Relaxed structures from a DFT study of interstitial W at the Frank partial of interstitial type in Si (Fd-3m)

They can include metastable forms and reference structures, such as a clean host or a free molecule. Learned potentials proposed many of the starting structures, and made any amorphous part.

The defect in the dipole's cell (Si624W, charge +1), relaxed in r2SCAN:
625
Lattice="20.0514 -20.3168 -0.0005 20.2121 20.3168 -0.0013 0 0 15.3992" pbc="T T T"
Si 25.364 -12.431 0.017
Si 25.374 -10.095 0.046
Si 18.656 -9.764 0.02
Si 14.159 -9.107 0.011
Si 20.902 -9.038 0.035
Si 14.159 -6.729 0.045
Si 29.955 -4.362 0.041
Si 25.615 6.803 0.04
Si 18.817 9.019 0.035
Si 25.606 9.199 -0.001
Si 21.065 9.769 0.015
Si 14.325 12.404 0.028
Si 16.602 12.968 -0.002
Si 27.663 -9.587 0.086
Si 27.652 -7.216 0.086
Si 20.915 -6.692 0.068
Si 29.937 -6.713 0.06
Si 23.191 -6.043 0.08
Si 16.395 -5.879 0.064
Si 23.22 -3.678 0.108
Si 16.404 -3.505 0.111
Si 25.503 -3.029 0.113
Si 11.809 -2.8 0.12
Si 18.684 -2.735 0.112
Si 21.103 2.748 0.117
Si 23.4 3.522 0.113
Si 16.488 3.598 0.128
Si 23.384 5.91 0.06
Si 16.526 5.974 0.091
Si 9.795 6.53 0.123
Si 18.807 6.665 0.07
Si 12.066 7.101 0.106
Si 12.059 9.476 0.083
Si 14.333 10.052 0.055
Si 25.411 -0.624 0.209
Si 18.736 -0.364 0.171
Si 21.012 0.374 0.154
Si 14.197 2.883 0.158
Si 28.174 3.166 0.188
Si 9.772 4.137 0.172
Si 27.722 -0.554 0.326
Si 14.194 0.468 0.27
Si 11.925 -0.295 0.424
Si 29.24 1.147 1.058
Si 8.27 -1.333 1.469
Si 5.98 -1.133 1.598
Si 5.932 1.127 1.661
Si 3.818 1.947 1.749
Si 22.026 18.35 1.742
Si 19.703 -19.148 1.765
Si 6.373 -4.745 1.846
Si 8.497 -3.621 1.845
Si 35.574 -1.89 1.818
Si 33.529 1.17 1.757
Si 37.769 1.986 1.753
Si 22.106 16.01 1.841
Si 19.87 19.157 1.771
Si 24.12 -16.074 1.878
Si 17.565 -15.989 1.859
Si 19.761 -15.209 1.869
Si 26.451 -13.278 1.943
Si 13.154 -13.065 1.899
Si 19.76 -12.88 1.906
Si 15.329 -12.157 1.908
Si 21.995 -12.169 1.922
Si 15.312 -9.812 1.937
Si 10.831 -9.511 1.902
Si 10.866 -7.143 1.894
Si 33.279 -4.694 1.922
Si 35.571 -4.215 1.881
Si 33.39 -1.087 1.864
Si 6.368 4.717 1.903
Si 33.445 4.949 1.885
Si 28.878 7.322 1.9
Si 22.219 9.031 1.942
Si 28.898 9.682 1.898
Si 24.443 9.9 1.924
Si 17.699 12.157 1.92
Si 24.434 12.258 1.888
Si 19.934 12.885 1.898
Si 26.611 13.25 1.871
Si 19.91 15.218 1.86
Si 28.754 -10.488 2.017
Si 22.01 -9.838 1.958
Si 24.287 -9.24 1.976
Si 17.537 -8.991 1.951
Si 31.011 -7.577 2.008
Si 24.296 -6.886 2.002
Si 17.541 -6.635 1.987
Si 26.579 -6.309 2.022
Si 12.996 -6 1.975
Si 19.801 -5.883 1.998
Si 26.623 -3.92 2.029
Si 12.98 -3.573 2.036
Si 19.832 -3.519 2.033
Si 22.122 -2.811 2.037
Si 15.247 -2.728 2.044
Si 24.607 2.755 2.031
Si 19.934 3.526 2.033
Si 31.302 4.034 1.952
Si 19.956 5.891 1.997
Si 26.774 6.112 1.984
Si 13.135 6.179 2.037
Si 22.221 6.665 1.979
Si 15.413 6.817 2.012
Si 8.709 7.455 2.034
Si 15.424 9.183 1.979
Si 17.698 9.818 1.956
Si 10.977 10.375 2.011
Si 13.236 13.277 1.951
Si 28.977 -3.598 2.065
Si 22.141 -0.424 2.084
Si 24.406 0.341 2.103
Si 17.598 0.423 2.107
Si 17.638 2.797 2.055
Si 10.81 3.138 2.132
Si 26.884 3.697 2.08
Si 13.095 3.778 2.074
Si 28.935 -1.299 2.183
Si 15.327 -0.337 2.168
Si 31.38 1.775 2.308
Si 10.877 0.706 2.427
Si 8.811 -0.07 3.332
Si 4.992 -1.915 3.546
W 29.786 0.477 3.592
Si 7.135 1.59 3.58
Si 34.661 1.976 3.622
Si 20.72 -18.347 3.697
Si 31.947 -1.347 3.71
Si 2.829 -1.16 3.655
Si 36.735 -1.134 3.681
Si 2.808 1.152 3.674
Si 36.798 1.183 3.683
Si 18.833 18.356 3.691
Si 20.831 -16.007 3.79
Si 23.051 -15.28 3.807
Si 16.507 -15.202 3.8
Si 23.083 -12.969 3.845
Si 16.461 -12.879 3.831
Si 18.67 -12.092 3.839
Si 11.992 -10.13 3.836
Si 7.575 -7.654 3.807
Si 9.715 -6.503 3.812
Si 5.165 -4.201 3.761
Si 9.726 -4.12 3.796
Si 32.208 -3.737 3.824
Si 7.453 3.868 3.825
Si 34.558 4.276 3.804
Si 30.038 6.804 3.847
Si 32.191 7.848 3.826
Si 27.752 10.306 3.832
Si 21.052 12.113 3.826
Si 23.263 12.928 3.81
Si 16.604 12.968 3.839
Si 23.21 15.25 3.77
Si 16.606 15.289 3.799
Si 18.828 16.012 3.78
Si 25.365 -12.428 3.87
Si 25.378 -10.091 3.902
Si 18.666 -9.754 3.874
Si 27.666 -9.583 3.941
Si 14.155 -9.106 3.867
Si 20.911 -9.027 3.888
Si 14.157 -6.728 3.899
Si 20.925 -6.681 3.921
Si 23.203 -6.027 3.932
Si 16.394 -5.878 3.917
Si 28.284 2.874 3.865
Si 23.4 3.52 3.937
Si 30.069 4.494 3.872
Si 23.385 5.911 3.903
Si 16.526 5.974 3.939
Si 18.806 6.665 3.918
Si 25.607 6.826 3.897
Si 18.817 9.019 3.882
Si 25.602 9.215 3.861
Si 12.06 9.477 3.938
Si 21.065 9.77 3.863
Si 14.334 10.048 3.901
Si 14.328 12.399 3.866
Si 27.66 -7.21 3.951
Si 29.946 -6.721 3.977
Si 29.982 -4.378 4.027
Si 23.234 -3.66 3.958
Si 16.404 -3.504 3.962
Si 25.528 -3.028 3.971
Si 11.808 -2.799 3.972
Si 18.685 -2.734 3.964
Si 25.381 -0.629 4.048
Si 18.741 -0.363 4.024
Si 21.021 0.375 4.012
Si 21.104 2.749 3.955
Si 14.196 2.882 4.008
Si 16.486 3.598 3.977
Si 9.772 4.137 4.023
Si 9.795 6.53 3.975
Si 12.066 7.102 3.959
Si 14.191 0.468 4.121
Si 27.615 -0.065 4.183
Si 11.922 -0.295 4.276
Si 8.266 -1.331 5.322
Si 31.407 1.553 5.289
Si 5.975 -1.132 5.45
Si 33.528 -1.084 5.466
Si 5.928 1.128 5.511
Si 33.659 1.187 5.513
Si 19.717 -19.148 5.627
Si 35.673 -1.909 5.585
Si 3.812 1.947 5.601
Si 37.789 1.99 5.624
Si 22.024 18.351 5.588
Si 19.867 19.156 5.609
Si 24.12 -16.074 5.729
Si 17.582 -15.984 5.718
Si 19.774 -15.203 5.725
Si 13.133 -13.118 5.745
Si 6.37 -4.741 5.699
Si 33.294 -4.697 5.721
Si 35.59 -4.226 5.721
Si 8.495 -3.619 5.697
Si 31.269 3.827 5.743
Si 33.378 4.885 5.731
Si 24.431 12.264 5.744
Si 19.936 12.884 5.747
Si 26.608 13.254 5.726
Si 19.913 15.217 5.707
Si 22.108 16.01 5.689
Si 26.452 -13.278 5.794
Si 19.772 -12.872 5.761
Si 15.311 -12.18 5.759
Si 22.005 -12.157 5.775
Si 15.305 -9.83 5.788
Si 22.024 -9.823 5.81
Si 10.825 -9.517 5.76
Si 24.301 -9.213 5.828
Si 17.531 -8.998 5.803
Si 10.864 -7.147 5.751
Si 17.54 -6.641 5.838
Si 12.993 -6.003 5.828
Si 19.802 -5.882 5.85
Si 24.596 2.736 5.843
Si 26.906 3.564 5.767
Si 6.368 4.717 5.753
Si 19.956 5.891 5.844
Si 26.787 6.035 5.791
Si 22.221 6.663 5.824
Si 28.85 7.316 5.777
Si 22.218 9.03 5.791
Si 15.427 9.181 5.827
Si 28.891 9.679 5.771
Si 17.7 9.817 5.804
Si 24.438 9.907 5.78
Si 17.701 12.156 5.764
Si 13.246 13.275 5.782
Si 28.757 -10.486 5.871
Si 31.024 -7.59 5.887
Si 24.32 -6.853 5.856
Si 26.604 -6.257 5.873
Si 26.653 -3.854 5.905
Si 12.979 -3.575 5.888
Si 19.835 -3.519 5.883
Si 28.946 -3.277 5.93
Si 22.127 -2.805 5.89
Si 15.245 -2.729 5.895
Si 22.16 -0.424 5.94
Si 17.639 2.797 5.902
Si 19.936 3.525 5.877
Si 13.097 3.776 5.925
Si 13.137 6.176 5.886
Si 15.415 6.815 5.862
Si 8.71 7.456 5.886
Si 10.984 10.366 5.877
Si 15.326 -0.339 6.017
Si 24.434 0.332 5.99
Si 17.596 0.422 5.955
Si 10.81 3.136 5.982
Si 28.988 -0.844 6.079
Si 10.874 0.706 6.279
Si 8.806 -0.069 7.184
Si 30.895 0.226 7.151
Si 4.984 -1.912 7.398
Si 7.128 1.589 7.432
Si 32.475 -1.534 7.478
Si 2.819 -1.16 7.508
Si 36.732 -1.135 7.511
Si 2.81 1.152 7.531
Si 36.771 1.181 7.536
Si 34.627 1.97 7.458
Si 18.832 18.36 7.533
Si 20.725 -18.348 7.56
Si 20.838 -16.007 7.644
Si 16.496 -15.207 7.647
Si 5.161 -4.197 7.613
Si 9.724 -4.12 7.647
Si 34.542 4.269 7.641
Si 16.619 15.281 7.643
Si 23.207 15.253 7.623
Si 18.834 16.015 7.627
Si 23.057 -15.277 7.659
Si 23.09 -12.965 7.696
Si 16.458 -12.884 7.678
Si 25.371 -12.419 7.719
Si 18.669 -12.09 7.689
Si 11.974 -10.183 7.682
Si 18.67 -9.751 7.723
Si 14.139 -9.134 7.715
Si 20.918 -9.014 7.737
Si 7.568 -7.651 7.663
Si 14.15 -6.747 7.748
Si 9.711 -6.503 7.664
Si 32.242 -3.85 7.661
Si 7.452 3.866 7.675
Si 30.009 4.249 7.668
Si 23.382 5.902 7.748
Si 30.01 6.634 7.675
Si 25.617 6.777 7.718
Si 32.151 7.775 7.666
Si 18.818 9.018 7.732
Si 25.606 9.184 7.698
Si 21.066 9.767 7.714
Si 14.337 10.048 7.747
Si 27.741 10.308 7.69
Si 21.051 12.112 7.677
Si 14.334 12.4 7.706
Si 23.259 12.931 7.663
Si 16.611 12.961 7.687
Si 25.387 -10.078 7.75
Si 27.675 -9.564 7.788
Si 27.67 -7.185 7.797
Si 20.941 -6.664 7.77
Si 29.94 -6.629 7.803
Si 23.222 -5.989 7.781
Si 16.387 -5.888 7.766
Si 29.95 -4.24 7.838
Si 23.27 -3.612 7.81
Si 16.401 -3.511 7.811
Si 25.561 -2.919 7.823
Si 11.807 -2.8 7.823
Si 18.681 -2.738 7.812
Si 21.105 2.746 7.798
Si 27.976 2.836 7.77
Si 23.403 3.514 7.771
Si 16.492 3.597 7.828
Si 16.528 5.973 7.79
Si 9.796 6.527 7.824
Si 18.809 6.664 7.769
Si 12.069 7.091 7.81
Si 12.066 9.462 7.79
Si 25.612 -0.494 7.905
Si 18.737 -0.366 7.869
Si 21.016 0.372 7.855
Si 14.2 2.881 7.858
Si 9.771 4.135 7.873
Si 27.905 0.279 7.95
Si 14.192 0.467 7.971
Si 11.924 -0.296 8.125
Si 8.259 -1.331 9.172
Si 31.345 1.414 9.211
Si 5.967 -1.132 9.303
Si 33.669 -1.086 9.423
Si 5.924 1.128 9.367
Si 33.633 1.182 9.36
Si 22.01 18.354 9.443
Si 19.699 -19.149 9.483
Si 8.491 -3.617 9.547
Si 35.776 -1.933 9.466
Si 3.808 1.945 9.46
Si 37.766 1.982 9.479
Si 22.105 16.014 9.541
Si 19.85 19.156 9.467
Si 24.121 -16.076 9.58
Si 17.574 -15.99 9.562
Si 19.768 -15.207 9.572
Si 26.453 -13.277 9.642
Si 13.108 -13.161 9.585
Si 19.77 -12.875 9.608
Si 15.291 -12.204 9.602
Si 22.004 -12.157 9.622
Si 15.294 -9.85 9.634
Si 10.822 -9.534 9.603
Si 17.523 -9.008 9.649
Si 10.864 -7.159 9.595
Si 6.365 -4.736 9.55
Si 33.32 -4.728 9.587
Si 35.61 -4.243 9.571
Si 31.219 3.717 9.571
Si 6.369 4.717 9.603
Si 33.338 4.831 9.565
Si 28.859 7.264 9.604
Si 22.219 9.024 9.642
Si 28.898 9.642 9.603
Si 24.443 9.889 9.622
Si 17.702 12.156 9.617
Si 24.431 12.253 9.589
Si 19.935 12.885 9.598
Si 13.256 13.253 9.634
Si 26.601 13.26 9.576
Si 19.913 15.219 9.559
Si 28.757 -10.485 9.714
Si 22.024 -9.823 9.658
Si 24.3 -9.209 9.675
Si 31.022 -7.573 9.697
Si 24.32 -6.847 9.702
Si 17.536 -6.648 9.685
Si 26.602 -6.245 9.718
Si 12.991 -6.01 9.675
Si 19.799 -5.884 9.696
Si 26.639 -3.837 9.738
Si 12.979 -3.58 9.736
Si 19.833 -3.521 9.73
Si 22.122 -2.801 9.734
Si 15.245 -2.731 9.743
Si 24.532 2.735 9.722
Si 19.949 3.523 9.731
Si 26.792 3.593 9.704
Si 19.96 5.889 9.696
Si 26.764 6.048 9.659
Si 13.14 6.171 9.737
Si 22.227 6.656 9.676
Si 15.416 6.816 9.711
Si 8.71 7.457 9.732
Si 15.428 9.183 9.675
Si 17.701 9.816 9.655
Si 10.98 10.376 9.706
Si 28.917 -3.208 9.768
Si 22.165 -0.422 9.773
Si 24.438 0.332 9.795
Si 17.598 0.421 9.804
Si 17.647 2.797 9.754
Si 10.812 3.136 9.831
Si 13.099 3.773 9.774
Si 15.327 -0.34 9.866
Si 28.847 -0.751 9.995
Si 10.878 0.705 10.126
Si 8.813 -0.07 11.03
Si 30.812 0.118 11.051
Si 4.971 -1.909 11.252
Si 32.462 -1.562 11.346
Si 7.139 1.59 11.279
Si 34.575 1.959 11.334
Si 20.7 -18.352 11.42
Si 2.803 -1.159 11.366
Si 36.746 -1.136 11.414
Si 2.792 1.152 11.387
Si 36.733 1.18 11.393
Si 18.842 18.36 11.413
Si 20.83 -16.012 11.492
Si 23.051 -15.282 11.507
Si 16.486 -15.216 11.488
Si 23.084 -12.97 11.544
Si 16.451 -12.893 11.521
Si 18.662 -12.097 11.533
Si 11.973 -10.189 11.526
Si 7.572 -7.659 11.5
Si 9.711 -6.505 11.506
Si 5.157 -4.194 11.464
Si 9.725 -4.121 11.492
Si 32.242 -3.875 11.509
Si 7.454 3.868 11.523
Si 29.994 4.216 11.511
Si 34.528 4.261 11.481
Si 30.015 6.613 11.515
Si 32.148 7.766 11.508
Si 27.748 10.297 11.521
Si 21.048 12.113 11.528
Si 23.258 12.928 11.509
Si 16.612 12.958 11.542
Si 16.622 15.276 11.503
Si 23.205 15.252 11.473
Si 18.836 16.014 11.483
Si 25.366 -12.426 11.566
Si 25.38 -10.087 11.595
Si 18.664 -9.758 11.569
Si 27.668 -9.575 11.632
Si 14.137 -9.138 11.56
Si 20.911 -9.023 11.584
Si 27.66 -7.201 11.634
Si 14.15 -6.75 11.595
Si 20.931 -6.673 11.616
Si 29.937 -6.666 11.617
Si 23.209 -6.002 11.628
Si 16.387 -5.889 11.613
Si 29.951 -4.294 11.616
Si 27.951 2.805 11.648
Si 23.382 5.904 11.611
Si 16.528 5.975 11.64
Si 18.81 6.665 11.619
Si 25.614 6.788 11.59
Si 18.817 9.019 11.584
Si 25.605 9.189 11.552
Si 12.064 9.468 11.627
Si 21.065 9.768 11.564
Si 14.338 10.043 11.599
Si 14.337 12.393 11.565
Si 23.249 -3.627 11.656
Si 16.401 -3.512 11.66
Si 25.533 -2.94 11.666
Si 11.808 -2.8 11.67
Si 18.682 -2.739 11.66
Si 25.508 -0.514 11.749
Si 18.743 -0.367 11.717
Si 21.026 0.369 11.7
Si 21.105 2.745 11.668
Si 14.201 2.881 11.708
Si 23.401 3.517 11.663
Si 16.493 3.599 11.677
Si 9.773 4.136 11.722
Si 9.796 6.528 11.672
Si 12.068 7.096 11.654
Si 27.75 0.23 11.827
Si 14.194 0.467 11.82
Si 11.925 -0.296 11.974
Si 8.266 -1.333 13.016
Si 5.976 -1.132 13.146
Si 31.264 1.402 13.073
Si 5.935 1.128 13.21
Si 33.554 1.181 13.238
Si 19.663 -19.149 13.343
Si 35.714 -1.923 13.346
Si 33.59 -1.086 13.325
Si 3.82 1.946 13.299
Si 37.717 1.976 13.347
Si 22.004 18.354 13.308
Si 19.84 19.156 13.348
Si 24.12 -16.075 13.428
Si 17.562 -15.996 13.409
Si 19.758 -15.214 13.419
Si 13.113 -13.152 13.428
Si 15.295 -12.202 13.446
Si 10.826 -9.524 13.446
Si 10.864 -7.152 13.439
Si 6.369 -4.741 13.394
Si 33.311 -4.732 13.444
Si 35.599 -4.239 13.424
Si 8.495 -3.62 13.394
Si 31.221 3.728 13.42
Si 33.339 4.838 13.404
Si 28.876 7.282 13.444
Si 28.899 9.654 13.441
Si 24.432 12.258 13.436
Si 26.607 13.254 13.418
Si 19.908 15.221 13.417
Si 22.102 16.012 13.394
Si 26.451 -13.279 13.49
Si 19.758 -12.884 13.455
Si 21.993 -12.17 13.47
Si 15.295 -9.846 13.481
Si 22.009 -9.839 13.505
Si 24.284 -9.235 13.521
Si 17.523 -9.009 13.497
Si 31.02 -7.59 13.531
Si 24.294 -6.881 13.546
Si 17.534 -6.649 13.533
Si 12.993 -6.006 13.521
Si 19.796 -5.889 13.545
Si 28.894 -3.382 13.536
Si 6.368 4.717 13.451
Si 19.957 5.89 13.547
Si 26.783 6.054 13.523
Si 22.222 6.662 13.53
Si 22.218 9.029 13.492
Si 15.425 9.185 13.531
Si 17.699 9.819 13.508
Si 24.441 9.899 13.471
Si 10.98 10.365 13.548
Si 17.699 12.159 13.475
Si 19.933 12.887 13.452
Si 13.251 13.249 13.489
Si 28.754 -10.488 13.562
Si 26.573 -6.298 13.561
Si 26.601 -3.91 13.566
Si 12.98 -3.577 13.583
Si 19.829 -3.525 13.581
Si 22.118 -2.811 13.587
Si 15.247 -2.73 13.592
Si 22.146 -0.428 13.635
Si 24.574 2.731 13.608
Si 17.642 2.797 13.605
Si 19.939 3.525 13.586
Si 26.862 3.598 13.603
Si 13.098 3.777 13.623
Si 13.137 6.178 13.585
Si 15.414 6.818 13.563
Si 8.709 7.455 13.581
Si 28.743 -1.018 13.677
Si 15.328 -0.339 13.715
Si 24.413 0.324 13.66
Si 17.6 0.422 13.652
Si 10.811 3.137 13.68
Si 10.878 0.706 13.975
Si 30.534 0.012 14.776
Si 8.813 -0.072 14.879
Si 4.992 -1.915 15.096
Si 7.138 1.59 15.129
Si 20.725 -18.349 15.247
Si 32.322 -1.523 15.241
Si 2.83 -1.16 15.209
Si 2.812 1.151 15.223
Si 34.486 1.972 15.217
Si 20.829 -16.01 15.339
Si 16.483 -15.216 15.336
Si 7.574 -7.655 15.346
Si 5.164 -4.201 15.312
Si 9.727 -4.121 15.341
Si 36.674 -1.134 15.299
Si 36.661 1.184 15.264
Si 34.52 4.276 15.33
Si 23.209 15.25 15.321
Si 18.821 16.02 15.337
Si 18.791 18.368 15.281
Si 23.049 -15.282 15.355
Si 23.081 -12.971 15.393
Si 16.445 -12.891 15.372
Si 18.657 -12.103 15.383
Si 11.998 -10.129 15.375
Si 9.714 -6.505 15.355
Si 32.228 -3.862 15.362
Si 7.454 3.868 15.373
Si 30.138 4.451 15.38
Si 30.088 6.775 15.366
Si 32.211 7.851 15.361
Si 27.75 10.303 15.366
Si 21.051 12.113 15.377
Si 23.262 12.928 15.359
Si 16.605 15.29 15.364
